Relaxed point defects in Li3Mg2Al7Te8Sb4 (P1)

Each is one defect in a periodic cell, named by the atoms that it adds and removes. Nearby atoms may have rearranged, and its site needn't be the most stable one. Unless it was free, the lattice is the bulk crystal's, which may come from another functional.

Mg in place of one Sb atom (Al14Li6Mg5Sb7Te16, charge +5), relaxed in r2SCAN+rVV10:
48
Lattice="-8.6844 -0.0074 7.1919 8.6854 0.0046 7.1931 2.1741 11.5475 -0.0021" pbc="T T T"
Li 0.017 1.264 0.241
Te 4.545 8.643 2.441
Sb 2.072 4.916 2.581
Sb -2.198 5.095 2.681
Te 0.155 8.936 2.666
Te 0.082 1.16 2.872
Al -0.005 6.448 3.359
Li -2.186 10 3.529
Li 2.427 10.141 3.522
Al 2.15 2.456 3.628
Al 3.739 6.536 3.707
Mg -2.12 2.414 3.847
Al -2.218 5.165 5.545
Sb 0.093 6.426 6.106
Sb -4.478 6.466 6.095
Te -6.651 2.603 6.237
Te 2.221 2.618 6.249
Te 2.325 10.269 6.245
Sb 4.322 6.445 6.28
Sb 8.691 6.427 6.282
Te -2.144 10.105 6.32
Te 6.529 10.182 6.4
Te 6.59 2.622 6.455
Te -2.106 2.872 6.65
Al 0.263 8.943 7.007
Al -4.573 8.983 6.988
Li 0.056 1.329 7.129
Al -6.514 5.063 7.112
Al 2.175 5.072 7.114
Al 6.494 5.1 7.098
Mg -4.375 1.366 7.161
Al 4.351 8.922 7.282
Al 8.704 8.913 7.263
Mg 4.372 1.291 7.433
Mg -2.15 7.416 7.884
Te -0.151 8.691 9.656
Te 0.073 1.262 9.812
Sb 2.227 4.906 9.772
Te -4.438 1.192 9.924
Te 4.186 8.924 9.87
Te 4.281 1.13 10.179
Al 4.288 6.439 10.55
Li 2.01 10.289 10.703
Al 2.129 2.437 10.805
Al 0.586 6.547 10.905
Li -2.199 10.212 10.876
Mg -2.149 2.225 10.959
Te 2.028 10.313 13.446

Mg in place of one Sb atom (Al14Li6Mg5Sb7Te16, charge -1), loosely relaxed in r2SCAN+rVV10:
48
Lattice="-8.6844 -0.0074 7.1919 8.6854 0.0046 7.1931 2.1741 11.5475 -0.0021" pbc="T T T"
Li 0.232 1.254 0.014
Mg 0.316 4.259 1.319
Te 3.916 8.295 2.55
Sb -2.041 5.349 2.614
Al 2.788 5.603 2.585
Te 0.502 1.826 2.717
Te -0.073 9.058 2.65
Al 0.344 6.515 3.432
Li 2.24 10.314 3.384
Mg -1.996 2.766 3.645
Al 2.781 3.155 3.586
Li -2.29 10.221 3.67
Sb -4.075 6.469 5.994
Sb 4.404 6.492 5.966
Te -6.366 2.792 6.199
Te 2.341 2.791 6.224
Sb 0.107 6.425 6.17
Te 2.168 10.225 6.266
Te 6.518 10.203 6.311
Te -1.968 2.64 6.392
Te 6.773 2.768 6.397
Te -2.204 10.22 6.461
Al 2.355 5.299 7.148
Al 6.477 5.339 7.12
Al -6.193 5.368 7.098
Li 0.236 1.286 7.236
Mg 4.512 1.38 7.237
Al -2.019 5.156 7.238
Al -4.415 8.795 7.221
Al 4.298 8.841 7.169
Al 0.048 8.874 7.206
Al 8.696 8.89 7.235
Mg -4.215 1.385 7.379
Sb -2.47 5.188 9.831
Sb 2.154 5.177 9.81
Te -0.08 8.895 9.83
Te 4.25 8.999 9.781
Te 0.312 1.229 9.95
Te 4.464 1.309 10.018
Te -4.237 1.159 10.136
Al 4.354 6.51 10.545
Al -0.204 6.332 10.58
Mg -1.898 2.656 10.721
Al 2.313 2.674 10.706
Li -2.511 9.862 10.686
Li 2.083 10.224 10.809
Sb 0.106 6.434 13.325
Te 2.166 10.198 13.545

Mg in place of one Sb atom (Al14Li6Mg5Sb7Te16, charge -3), loosely relaxed in r2SCAN+rVV10:
48
Lattice="-8.6844 -0.0074 7.1919 8.6854 0.0046 7.1931 2.1741 11.5475 -0.0021" pbc="T T T"
Sb 1.96 5.028 2.492
Te -0.029 8.905 2.64
Te 4.239 8.767 2.671
Te 0.044 1.141 2.756
Mg -2.176 2.594 3.546
Al -0.155 6.397 3.525
Li -2.309 10.142 3.496
Al 2.06 2.565 3.569
Al 4.085 6.198 3.603
Li 2.147 10.152 3.703
Mg 5.905 7.535 5.254
Te 2.19 2.845 6.14
Te -6.566 2.653 6.16
Al 3.67 5.996 6.224
Sb 0.271 6.315 6.186
Sb -4.312 6.378 6.166
Sb 8.543 6.361 6.217
Te -2.082 2.67 6.333
Te -2.231 10.151 6.323
Te 6.574 10.215 6.338
Te 6.607 2.709 6.376
Te 2.066 10.209 6.431
Al -6.527 5.177 7.039
Mg 4.305 1.416 7.108
Al -2.036 5.248 7.089
Al 6.048 5.268 7.095
Mg -4.326 1.344 7.172
Li 0.153 1.35 7.217
Al 3.928 8.376 7.17
Al -4.398 8.809 7.231
Al -0.036 8.755 7.156
Al 8.703 8.848 7.213
Li 8.702 1.253 7.257
Sb 2.069 5.116 9.614
Sb -2.302 5.18 9.763
Sb 6.391 5.178 9.767
Te 4.21 8.821 9.782
Te -0.096 8.859 9.817
Te 0.064 1.229 9.945
Te 4.19 1.248 9.922
Te -4.464 1.268 9.928
Al 2.091 2.705 10.67
Al -0.053 6.319 10.67
Al 4.182 6.335 10.665
Li -2.27 10.243 10.714
Li 2.106 10.18 10.745
Mg -2.154 2.621 10.797
Te 2.166 10.141 13.529

Mg in place of one Sb atom (Al14Li6Mg5Sb7Te16, charge +2, atomic moments summing to 0.4 μB), relaxed in r2SCAN+rVV10:
48
Lattice="-8.6844 -0.0074 7.1919 8.6854 0.0046 7.1931 2.1741 11.5475 -0.0021" pbc="T T T"
Sb 2.091 5.064 2.629
Te 4.522 8.571 2.6
Te 0.077 8.954 2.621
Te 0.155 1.104 2.692
Sb -2.166 5.169 2.781
Al 2.114 2.561 3.513
Al 4.448 5.982 3.509
Al 0.03 6.508 3.489
Li -2.203 10.128 3.539
Mg -2.103 2.371 3.597
Li 2.364 10.083 3.587
Al -2.192 5.005 5.64
Te -6.587 2.627 6.181
Te 2.093 2.641 6.186
Te 6.556 2.747 6.214
Sb -4.388 6.374 6.228
Sb 4.374 6.377 6.208
Sb 8.636 6.363 6.2
Sb 0.013 6.393 6.253
Te -2.169 10.177 6.348
Te 2.176 10.165 6.344
Te 6.521 10.159 6.311
Te -2.074 2.564 6.397
Al -6.573 5.08 7.129
Al 2.218 5.096 7.124
Li 8.64 1.265 7.19
Mg 4.366 1.355 7.162
Al 6.497 5.109 7.237
Al 8.713 8.845 7.181
Al -4.369 8.874 7.187
Al 0.035 8.901 7.224
Al 4.327 8.854 7.207
Li 0.116 1.209 7.35
Mg -4.407 1.355 7.281
Mg -2.131 6.523 8.712
Sb 2.236 5.075 9.81
Te -0.051 8.725 9.836
Te 4.233 8.947 9.829
Te 4.215 1.201 9.936
Te -4.267 1.509 10.027
Te -0.138 1.577 9.992
Mg -2.202 3.467 10.61
Al 2.128 2.583 10.702
Al -0.042 6.152 10.676
Al 4.301 6.495 10.672
Li -2.172 10.322 10.702
Li 2.072 10.436 10.718
Te 2.175 10.14 13.498

Mg in place of one Sb atom (Al14Li6Mg5Sb7Te16, charge +4, atomic moments summing to 0.3 μB), relaxed in r2SCAN+rVV10:
48
Lattice="-8.6844 -0.0074 7.1919 8.6854 0.0046 7.1931 2.1741 11.5475 -0.0021" pbc="T T T"
Te 4.329 8.798 2.503
Sb 2.178 5.035 2.625
Sb -2.095 5.137 2.727
Te 0.032 8.984 2.655
Te 0.135 1.169 2.772
Al 0.086 6.515 3.433
Al 4.324 6.323 3.456
Li -2.285 10.083 3.52
Al 2.138 2.547 3.572
Li 2.223 10.191 3.636
Mg -2.089 2.399 3.726
Al -2.199 5.076 5.612
Te -6.639 2.641 6.207
Te 2.171 2.646 6.212
Sb -4.418 6.436 6.181
Sb 0.045 6.41 6.175
Sb 4.396 6.412 6.152
Sb 8.686 6.405 6.298
Te -2.168 10.169 6.295
Te 2.222 10.195 6.34
Te 6.594 2.632 6.439
Te 6.512 10.171 6.355
Te -2.084 2.705 6.53
Al 2.23 5.122 7.047
Al 0.085 8.913 7.075
Al -4.463 8.978 7.057
Li 0.102 1.261 7.188
Mg -4.403 1.357 7.169
Al -6.516 5.077 7.156
Al 6.483 5.1 7.167
Al 4.343 8.859 7.213
Al 8.7 8.905 7.247
Li 8.717 1.205 7.313
Mg 4.341 1.301 7.324
Mg -2.318 6.964 8.407
Sb 2.305 4.988 9.746
Te -0.294 8.674 9.723
Te 4.158 8.895 9.82
Te -4.412 1.285 9.934
Te 0.068 1.328 9.855
Te 4.27 1.182 10.075
Al 4.381 6.453 10.615
Li 1.99 10.295 10.657
Al 2.156 2.519 10.769
Li -2.327 10.272 10.825
Mg -2.147 2.412 10.921
Al 0.589 6.549 10.924
Te 2.078 10.207 13.408

Mg in place of one Sb atom (Al14Li6Mg5Sb7Te16, charge -2, atomic moments summing to 0.4 μB), loosely relaxed in r2SCAN+rVV10:
48
Lattice="-8.6844 -0.0074 7.1919 8.6854 0.0046 7.1931 2.1741 11.5475 -0.0021" pbc="T T T"
Mg 0.414 4.056 1.505
Sb -1.982 5.335 2.635
Al 2.788 5.521 2.634
Te 4.115 8.578 2.566
Te -0.007 9.04 2.629
Te 0.358 1.51 2.757
Al 0.434 6.49 3.418
Li 2.273 10.316 3.438
Al 2.569 3.046 3.518
Mg -2.028 2.72 3.631
Li -2.238 10.219 3.595
Sb -4.131 6.515 6.035
Sb 4.413 6.456 5.972
Te -6.381 2.809 6.216
Te 2.29 2.77 6.21
Sb 0.096 6.439 6.162
Te 2.197 10.222 6.291
Te 6.54 10.206 6.31
Te -1.979 2.684 6.386
Te 6.766 2.766 6.398
Te -2.139 10.255 6.374
Al 2.336 5.288 7.14
Al 6.518 5.341 7.147
Al 4.325 8.814 7.148
Li 8.901 1.211 7.194
Mg 4.489 1.389 7.202
Al -2.063 5.214 7.229
Al -6.244 5.4 7.198
Al -4.351 8.89 7.246
Al 0.066 8.883 7.202
Al 8.733 8.896 7.211
Li 0.203 1.299 7.258
Mg -4.216 1.393 7.343
Sb 2.127 5.189 9.811
Sb -2.546 5.253 9.823
Te -0.049 8.912 9.819
Te 4.305 8.941 9.761
Te 0.241 1.254 9.975
Te 4.396 1.324 9.993
Te -4.269 1.197 10.101
Al -0.241 6.35 10.584
Al 4.37 6.449 10.576
Mg -1.967 2.723 10.723
Al 2.256 2.69 10.722
Li -2.434 10.012 10.662
Li 2.142 10.203 10.751
Sb 0.1 6.442 13.319
Te 2.191 10.193 13.479

Al in place of one Te atom (Al15Li6Mg4Sb8Te15, charge +1), relaxed in r2SCAN+rVV10:
48
Lattice="-8.6844 -0.0074 7.1919 8.6854 0.0046 7.1931 2.1741 11.5475 -0.0021" pbc="T T T"
Al 3.339 8.395 2.167
Te 0.581 8.843 2.441
Sb 2.294 5.143 2.54
Sb -2.097 5.204 2.547
Te 0.208 1.28 2.624
Al 0.082 6.353 3.429
Al 2.273 2.611 3.467
Li -1.947 10.18 3.538
Mg -2.042 2.627 3.569
Al 4.378 6.598 3.639
Li 2.027 10.628 4.004
Sb -4.346 6.441 6.021
Te 2.127 2.686 6.12
Sb -0.016 6.414 6.123
Te -6.554 2.688 6.178
Te -2.126 2.695 6.343
Te 6.569 2.668 6.296
Sb 4.352 6.4 6.272
Te -2.239 10.167 6.315
Te 6.464 10.172 6.336
Te 2.129 10.173 6.576
Al -6.466 5.196 7.022
Al -4.602 8.937 6.974
Al 8.76 8.897 6.959
Li 8.698 1.248 7.125
Al 6.554 5.147 7.114
Al -2.227 5.221 7.092
Al 2.143 5.161 7.075
Mg -4.349 1.333 7.21
Li 0.026 1.348 7.242
Mg 4.335 1.373 7.215
Al -0.084 8.825 7.232
Al 4.328 8.84 7.303
Sb 2.179 5.136 9.74
Sb -2.277 5.244 9.754
Te -0.178 8.892 9.833
Te 0.14 1.353 9.899
Te 4.464 8.943 9.885
Te -4.38 1.11 9.978
Te 4.331 1.27 9.978
Li 2.132 10.243 10.375
Al 4.386 6.407 10.547
Al -0.041 6.373 10.592
Mg -2.146 2.637 10.719
Al 2.204 2.645 10.712
Li -2.491 9.998 10.753
Te 2.043 10.29 13.137
Sb 0.001 6.385 13.293

Al in place of one Te atom (Al15Li6Mg4Sb8Te15, charge +3), relaxed in r2SCAN+rVV10:
48
Lattice="-8.6844 -0.0074 7.1919 8.6854 0.0046 7.1931 2.1741 11.5475 -0.0021" pbc="T T T"
Li 0.027 1.411 0.2
Sb 2.143 5.111 2.433
Te 4.393 8.858 2.596
Te 0.002 8.97 2.626
Te 0.097 1.162 2.857
Al 4.36 6.343 3.274
Al -0.016 6.445 3.292
Mg -2.131 2.625 3.446
Al 2.115 2.646 3.426
Li -2.225 10.185 3.524
Li 2.254 10.152 3.602
Te -6.654 2.669 5.996
Sb 0.018 6.446 6
Sb 4.333 6.438 5.975
Te 2.219 2.776 6.078
Sb -4.379 6.499 6.064
Te 6.665 2.713 6.193
Te -2.239 2.798 6.191
Te 6.612 10.265 6.239
Te -2.219 10.242 6.26
Al -6.524 5.166 6.94
Al 2.187 5.246 6.993
Al 6.521 5.216 6.983
Al -2.208 5.278 7.019
Mg -4.425 1.438 7.122
Mg 4.421 1.45 7.118
Al -0.174 8.822 7.105
Al 4.612 8.795 7.078
Li -0.011 1.913 7.203
Al -4.415 8.909 7.186
Al 8.771 8.92 7.208
Al 2.218 10.034 8.224
Sb 6.515 5.199 9.626
Te 0.082 0.95 9.698
Sb 2.123 5.018 9.661
Sb -2.12 5.135 9.658
Te 4.293 8.812 9.691
Te 0.074 8.919 9.732
Te 4.299 1.182 9.857
Te -4.476 1.26 9.861
Al 2.181 2.483 10.544
Mg -2.159 2.523 10.617
Al 4.31 6.237 10.584
Al 0.01 6.338 10.603
Li -2.193 10.257 10.676
Li 2.244 10.118 11.089
Sb 0.006 6.495 13.276
Te 2.175 10.343 13.667

Al in place of one Te atom (Al15Li6Mg4Sb8Te15, charge +5), relaxed in r2SCAN+rVV10:
48
Lattice="-8.6844 -0.0074 7.1919 8.6854 0.0046 7.1931 2.1741 11.5475 -0.0021" pbc="T T T"
Li 0.157 1.428 0.119
Te -0.469 8.853 2.178
Sb 2.286 5.193 2.489
Te 4.058 8.998 2.545
Sb -2.106 5.16 2.574
Te 0.1 1.402 2.732
Al 4.471 6.535 3.239
Al 2.192 2.711 3.442
Al 0.12 6.431 3.398
Li 1.903 10.387 3.372
Mg -2.193 2.468 3.682
Te -6.461 2.702 6.109
Te 2.092 2.968 6.075
Sb -4.154 6.522 6.097
Sb 0.107 6.631 6.078
Sb 4.707 6.582 6.056
Te 1.945 10.411 6.112
Te 6.744 2.661 6.164
Te -2.214 10.362 6.25
Te -2.037 2.728 6.375
Al -6.278 5.163 6.985
Al -2.004 5.24 7.044
Al 2.319 5.396 7.022
Al 6.868 5.036 7.08
Al 3.235 8.476 7.094
Al 9.46 8.594 7.094
Al -4.263 8.968 7.144
Al -0.111 9.066 7.123
Li 0.164 1.415 7.217
Mg -4.293 1.472 7.327
Mg 4.36 2.09 7.256
Al 6.048 7.477 8.471
Te 4.034 8.823 9.574
Sb 2.174 5.077 9.667
Sb -2.089 5.233 9.678
Te -0.021 9.014 9.744
Te 0.16 1.22 9.846
Te 4.267 1.262 9.823
Te -4.409 1.26 10.075
Al 0.05 6.498 10.433
Li -2.35 10.169 10.508
Mg -2.065 2.633 10.56
Al 2.157 2.589 10.652
Al 4.247 6.319 10.669
Li 6.135 10.348 10.754
Li 1.985 10.382 10.835
Sb 0.211 6.35 13.135
Te 2.35 10.379 13.466

Al in place of one Te atom (Al15Li6Mg4Sb8Te15, charge -3), relaxed in r2SCAN+rVV10:
48
Lattice="-8.6844 -0.0074 7.1919 8.6854 0.0046 7.1931 2.1741 11.5475 -0.0021" pbc="T T T"
Te 4.24 8.845 2.541
Sb 2.165 5.139 2.593
Te 0.01 8.958 2.623
Te 0.112 1.244 2.712
Al -0.025 6.48 3.423
Mg -2.126 2.627 3.536
Al 2.137 2.634 3.529
Al 4.365 6.409 3.501
Li -2.223 10.126 3.588
Li 2.189 10.225 3.631
Al 6.531 10.278 5.763
Sb -4.336 6.381 6.118
Sb 0.002 6.397 6.126
Te -6.597 2.688 6.164
Te 2.201 2.664 6.185
Sb 4.345 6.524 6.186
Sb 8.689 6.533 6.189
Te -2.057 2.677 6.318
Te 2.253 10.167 6.333
Te 6.504 2.684 6.399
Te -2.154 10.135 6.365
Al 2.217 5.175 7.027
Al 6.52 5.222 7.049
Mg -4.342 1.344 7.088
Al -6.555 5.203 7.075
Al -2.167 5.189 7.14
Al -4.452 8.855 7.124
Al 0.145 8.867 7.143
Al 4.754 9.107 7.109
Al 8.306 9.137 7.117
Mg 4.366 0.96 7.204
Li 0.089 1.227 7.195
Li 8.667 1.237 7.186
Sb 2.157 5.14 9.745
Sb 6.528 5.197 9.726
Te -4.437 1.324 9.846
Sb -2.159 5.157 9.801
Te 0.047 8.91 9.757
Te 4.305 8.886 9.799
Te 0.089 1.25 9.913
Te 4.241 1.255 10.034
Li -2.238 10.171 10.318
Al 4.362 6.424 10.604
Al 2.128 2.644 10.691
Al -0.016 6.446 10.685
Mg -2.148 2.575 10.842
Li 2.2 10.212 10.808
Te 2.125 10.163 13.515

Al in place of one Te atom (Al15Li6Mg4Sb8Te15, charge +2, atomic moments summing to 0.4 μB), relaxed in r2SCAN+rVV10:
48
Lattice="-8.6844 -0.0074 7.1919 8.6854 0.0046 7.1931 2.1741 11.5475 -0.0021" pbc="T T T"
Al 3.207 8.175 2.109
Sb 2.227 5.139 2.519
Te 0.526 8.835 2.451
Te 0.206 1.351 2.605
Al 2.279 2.599 3.506
Al 0.03 6.363 3.454
Mg -2.058 2.653 3.552
Al 4.407 6.403 3.61
Li -1.99 10.194 3.568
Li 1.919 10.709 3.949
Sb -4.337 6.386 6.042
Te 2.125 2.699 6.141
Sb -0.017 6.422 6.139
Te -6.551 2.677 6.158
Sb 4.347 6.445 6.247
Te -2.101 2.657 6.323
Te 6.564 2.69 6.307
Te 6.482 10.194 6.322
Te -2.218 10.169 6.363
Te 2.14 10.183 6.512
Al -4.51 8.88 6.93
Al -6.501 5.17 6.996
Al 8.742 8.89 6.969
Li 8.704 1.298 7.127
Al -2.195 5.165 7.066
Al 2.152 5.179 7.063
Al 6.533 5.167 7.102
Li 0.04 1.323 7.249
Mg -4.348 1.364 7.223
Mg 4.338 1.386 7.224
Al -0.039 8.834 7.252
Al 4.333 8.889 7.281
Sb 2.188 5.146 9.737
Sb -2.212 5.216 9.72
Sb 6.544 5.237 9.743
Te 0.164 1.326 9.903
Te -0.144 8.92 9.853
Te 4.442 8.976 9.871
Te -4.365 1.152 9.985
Te 4.341 1.266 9.98
Al 4.359 6.455 10.538
Li 2.144 10.26 10.49
Al -0.017 6.401 10.592
Mg -2.104 2.613 10.74
Al 2.219 2.643 10.694
Li -2.461 10.054 10.729
Sb -0.011 6.391 13.286
Te 2.107 10.277 13.275

Al in place of one Te atom (Al15Li6Mg4Sb8Te15, charge +4, atomic moments summing to 0.4 μB), loosely relaxed in r2SCAN+rVV10:
48
Lattice="-8.6844 -0.0074 7.1919 8.6854 0.0046 7.1931 2.1741 11.5475 -0.0021" pbc="T T T"
Sb 2.206 5.14 2.454
Te 4.196 8.942 2.536
Te -0.054 8.971 2.486
Te 0.074 1.343 2.66
Al 4.37 6.454 3.263
Al 2.141 2.66 3.42
Al 0.102 6.411 3.437
Li 2.193 10.393 3.504
Mg -2.13 2.584 3.609
Sb 4.376 6.383 5.985
Te -6.522 2.724 6.1
Te 1.997 2.769 6.071
Sb -4.292 6.495 6.082
Sb -0.021 6.534 6.096
Te 6.711 2.716 6.186
Te -2.18 10.309 6.23
Te 2.021 10.341 6.202
Te -2.102 2.727 6.329
Al -6.443 5.189 6.971
Al 2.132 5.233 6.986
Al 6.592 5.168 6.977
Al -2.153 5.227 7.057
Al 3.575 8.566 7.14
Al -4.262 8.934 7.125
Al -0.076 8.98 7.125
Li 8.798 1.389 7.235
Mg 4.331 2.072 7.234
Al 9.45 8.636 7.217
Mg -4.342 1.443 7.26
Li 0.023 1.357 7.265
Al 6.488 7.725 8.429
Te 4.291 8.894 9.631
Sb 2.127 5.145 9.663
Sb -2.141 5.221 9.696
Sb 6.545 5.273 9.675
Te 0.03 9.034 9.741
Te 4.271 1.37 9.845
Te 0.146 1.229 9.889
Te -4.434 1.249 10.023
Al -0.015 6.53 10.465
Li -2.276 10.179 10.538
Mg -2.098 2.621 10.595
Al 2.122 2.662 10.648
Al 4.268 6.357 10.62
Li 2.146 10.304 10.743
Li 6.378 10.413 10.703
Sb 0.05 6.446 13.184
Te 2.351 10.348 13.418

Al in place of one Li atom (Al15Li5Mg4Sb8Te16, charge +2), relaxed in r2SCAN+rVV10:
48
Lattice="-8.6844 -0.0074 7.1919 8.6854 0.0046 7.1931 2.1741 11.5475 -0.0021" pbc="T T T"
Sb 2.133 5.083 2.509
Te 4.321 8.891 2.618
Te 0.033 8.982 2.632
Te 0.059 1.155 2.743
Al 4.314 6.315 3.443
Al 2.185 2.598 3.533
Al 0.01 6.396 3.451
Al 2.219 10.188 3.531
Mg -2.22 2.642 3.593
Li -2.27 10.228 3.558
Te -6.582 2.701 6.14
Sb -4.329 6.436 6.095
Sb -0.009 6.412 6.125
Sb 4.355 6.394 6.115
Te 2.116 2.702 6.167
Te 2.195 10.187 6.209
Te -2.108 2.68 6.334
Te 6.6 2.677 6.328
Te -2.197 10.213 6.308
Te 6.553 10.215 6.308
Al -6.51 5.198 7.006
Al -2.189 5.189 7.095
Al 2.174 5.204 7.079
Al 6.537 5.183 7.081
Al 4.405 8.832 7.126
Al -4.393 8.881 7.11
Al -0.036 8.852 7.135
Al 8.753 8.901 7.125
Li 0.027 1.314 7.215
Li 8.727 1.294 7.202
Mg -4.368 1.397 7.198
Mg 4.347 1.395 7.211
Sb -2.161 5.222 9.738
Sb 6.541 5.212 9.731
Te 4.318 8.903 9.721
Te 0.058 8.987 9.733
Sb 2.155 5.137 9.751
Te 0.082 1.233 9.88
Te -4.426 1.238 9.961
Te 4.227 1.267 9.962
Al 4.349 6.419 10.577
Al -0.006 6.49 10.58
Mg -2.119 2.63 10.745
Al 2.099 2.628 10.665
Li -2.143 10.194 10.747
Li 2.229 10.25 10.757
Sb -0.005 6.451 13.294
Te 2.181 10.239 13.506

Al in place of one Mg atom (Al29Li12Mg7Sb16Te32, charge +1), relaxed in r2SCAN+rVV10:
96
Lattice="0.001 -0.0028 14.385 6.5103 -11.5401 -7.1898 17.3698 0.012 0.0012" pbc="T T T"
Te 6.687 -10.285 -4.478
Te 19.377 -10.261 -4.427
Te 10.883 -10.155 -4.397
Te 15.166 -10.175 -4.408
Al 8.656 -8.833 -3.681
Al 17.319 -8.828 -3.672
Mg 21.76 -8.932 -3.648
Al 13.06 -8.792 -3.639
Sb 6.497 -5.108 -1.085
Sb 10.847 -5.088 -1.077
Sb 15.197 -5.083 -1.066
Sb 19.553 -5.096 -1.084
Te 8.624 -8.821 -1.029
Te 13.062 -8.816 -0.986
Te 17.306 -8.812 -1.021
Te 21.763 -8.862 -0.874
Al 4.334 -6.36 -0.098
Al 8.677 -6.321 -0.128
Al 13.018 -6.285 -0.108
Al 17.382 -6.31 -0.126
Li 6.533 -10.265 0.034
Li 15.213 -10.262 -0.018
Mg 10.819 -10.206 -0.032
Mg 19.523 -10.179 0.019
Al 2.12 -2.667 -0.023
Al 6.53 -2.662 -0.025
Al 10.811 -2.644 -0.016
Al 15.226 -2.63 -0.004
Sb 4.346 -6.361 2.548
Sb 13.031 -6.35 2.534
Sb 8.672 -6.385 2.556
Sb 17.372 -6.371 2.558
Te 2.143 -2.62 2.586
Te 6.508 -2.587 2.586
Te 10.792 -2.616 2.596
Te 15.212 -2.57 2.61
Te 6.628 -10.294 2.716
Te 10.779 -10.256 2.726
Te 15.307 -10.281 2.67
Te 19.443 -10.264 2.778
Al 6.481 -5.087 3.405
Al 10.867 -5.114 3.4
Al 15.178 -5.076 3.404
Al 19.572 -5.098 3.406
Al 8.654 -8.897 3.47
Mg 13.084 -8.927 3.527
Al 17.329 -8.886 3.475
Li 12.971 -1.352 3.537
Li 4.308 -1.303 3.509
Mg 21.762 -8.923 3.555
Li 8.66 -1.299 3.567
Li 17.398 -1.289 3.577
Te 8.639 -8.839 6.146
Sb 6.497 -5.112 6.107
Sb 10.87 -5.112 6.111
Sb 15.18 -5.106 6.119
Sb 19.557 -5.1 6.105
Te 17.298 -8.834 6.152
Te 13.098 -8.882 6.304
Te 21.769 -8.863 6.328
Te 4.331 -1.367 6.283
Te 8.68 -1.358 6.299
Te 13.017 -1.349 6.311
Te 17.354 -1.34 6.312
Al 8.685 -6.336 7.027
Al 17.378 -6.328 7.026
Al 4.336 -6.362 7.089
Al 13.023 -6.38 7.061
Li 6.548 -10.256 7.221
Li 15.215 -10.254 7.247
Mg 10.852 -10.178 7.169
Mg 19.517 -10.168 7.189
Al 2.121 -2.677 7.168
Al 6.539 -2.672 7.173
Al 10.824 -2.671 7.167
Al 15.22 -2.66 7.179
Sb 4.351 -6.364 9.738
Sb 8.666 -6.372 9.719
Sb 17.377 -6.369 9.721
Sb 13.036 -6.337 9.751
Te 10.834 -2.661 9.778
Te 2.134 -2.632 9.776
Te 6.535 -2.571 9.787
Te 15.197 -2.608 9.792
Al 6.479 -5.071 10.596
Al 10.832 -5.124 10.624
Al 15.223 -5.085 10.631
Al 19.576 -5.1 10.6
Li 12.983 -1.355 10.728
Li 4.3 -1.342 10.711
Li 8.726 -1.294 10.758
Li 17.381 -1.302 10.76
Te 4.324 -1.342 13.496
Te 8.672 -1.33 13.506
Te 13.014 -1.344 13.502
Te 17.361 -1.328 13.498

One Li vacancy (Al28Li11Mg8Sb16Te32, charge -1), relaxed in r2SCAN+rVV10:
95
Lattice="0.001 -0.0028 14.385 6.5103 -11.5401 -7.1898 17.3698 0.012 0.0012" pbc="T T T"
Te 6.63 -10.286 -4.479
Te 15.315 -10.292 -4.479
Te 10.767 -10.275 -4.427
Te 19.448 -10.267 -4.447
Al 8.656 -8.886 -3.714
Al 17.341 -8.892 -3.707
Mg 13.084 -8.923 -3.646
Mg 21.752 -8.929 -3.635
Sb 6.496 -5.119 -1.078
Sb 10.873 -5.1 -1.104
Sb 15.182 -5.096 -1.094
Sb 19.553 -5.111 -1.083
Te 8.622 -8.836 -1.041
Te 17.332 -8.839 -1.034
Te 13.084 -8.878 -0.871
Te 21.743 -8.884 -0.86
Al 4.333 -6.379 -0.093
Al 13.022 -6.35 -0.111
Al 8.703 -6.327 -0.15
Al 17.36 -6.332 -0.148
Li 6.533 -10.276 0.034
Li 15.232 -10.269 0.033
Mg 10.835 -10.19 0
Al 2.116 -2.682 -0.027
Al 6.554 -2.669 -0.024
Al 10.869 -2.651 -0.047
Al 15.171 -2.643 -0.032
Mg 19.512 -10.217 0.099
Sb 8.684 -6.402 2.545
Sb 13.037 -6.354 2.545
Sb 17.359 -6.41 2.542
Sb 4.35 -6.391 2.558
Te 2.134 -2.663 2.585
Te 6.533 -2.603 2.593
Te 10.82 -2.645 2.572
Te 15.216 -2.589 2.59
Te 6.615 -10.306 2.723
Te 15.314 -10.294 2.72
Te 19.42 -10.425 2.839
Te 10.763 -10.278 2.765
Al 6.491 -5.106 3.408
Al 10.88 -5.12 3.411
Al 15.184 -5.086 3.414
Al 19.554 -5.139 3.402
Mg 21.687 -8.985 3.528
Al 8.638 -8.909 3.479
Mg 13.087 -8.932 3.542
Al 17.387 -8.932 3.461
Li 4.299 -1.372 3.526
Li 12.984 -1.359 3.521
Li 8.718 -1.313 3.577
Li 17.394 -1.303 3.572
Te 17.321 -8.838 6.144
Sb 6.494 -5.118 6.117
Sb 10.877 -5.096 6.116
Sb 15.182 -5.096 6.122
Sb 19.552 -5.112 6.109
Te 8.623 -8.838 6.153
Te 13.082 -8.877 6.318
Te 21.756 -8.88 6.314
Te 4.335 -1.373 6.307
Te 8.69 -1.365 6.316
Te 13.02 -1.361 6.284
Te 17.358 -1.355 6.31
Al 8.698 -6.331 7.045
Al 17.366 -6.343 7.046
Al 4.332 -6.384 7.091
Al 13.024 -6.359 7.102
Li 6.533 -10.281 7.215
Li 15.232 -10.272 7.214
Mg 19.516 -10.261 7.159
Mg 10.837 -10.19 7.191
Al 2.12 -2.685 7.174
Al 6.554 -2.672 7.183
Al 10.837 -2.67 7.246
Al 15.214 -2.663 7.243
Sb 4.354 -6.363 9.744
Sb 8.695 -6.383 9.736
Sb 13.039 -6.355 9.75
Sb 17.348 -6.39 9.737
Te 2.117 -2.653 9.787
Te 6.566 -2.589 9.799
Te 11.02 -2.576 9.824
Te 15.064 -2.53 9.825
Al 6.501 -5.095 10.597
Al 10.888 -5.057 10.564
Al 19.551 -5.131 10.595
Al 15.173 -5.024 10.572
Li 4.305 -1.381 10.71
Li 8.812 -1.345 10.724
Li 17.32 -1.344 10.736
Te 13.021 -1.384 13.357
Te 4.333 -1.37 13.491
Te 8.687 -1.362 13.48
Te 17.354 -1.357 13.488
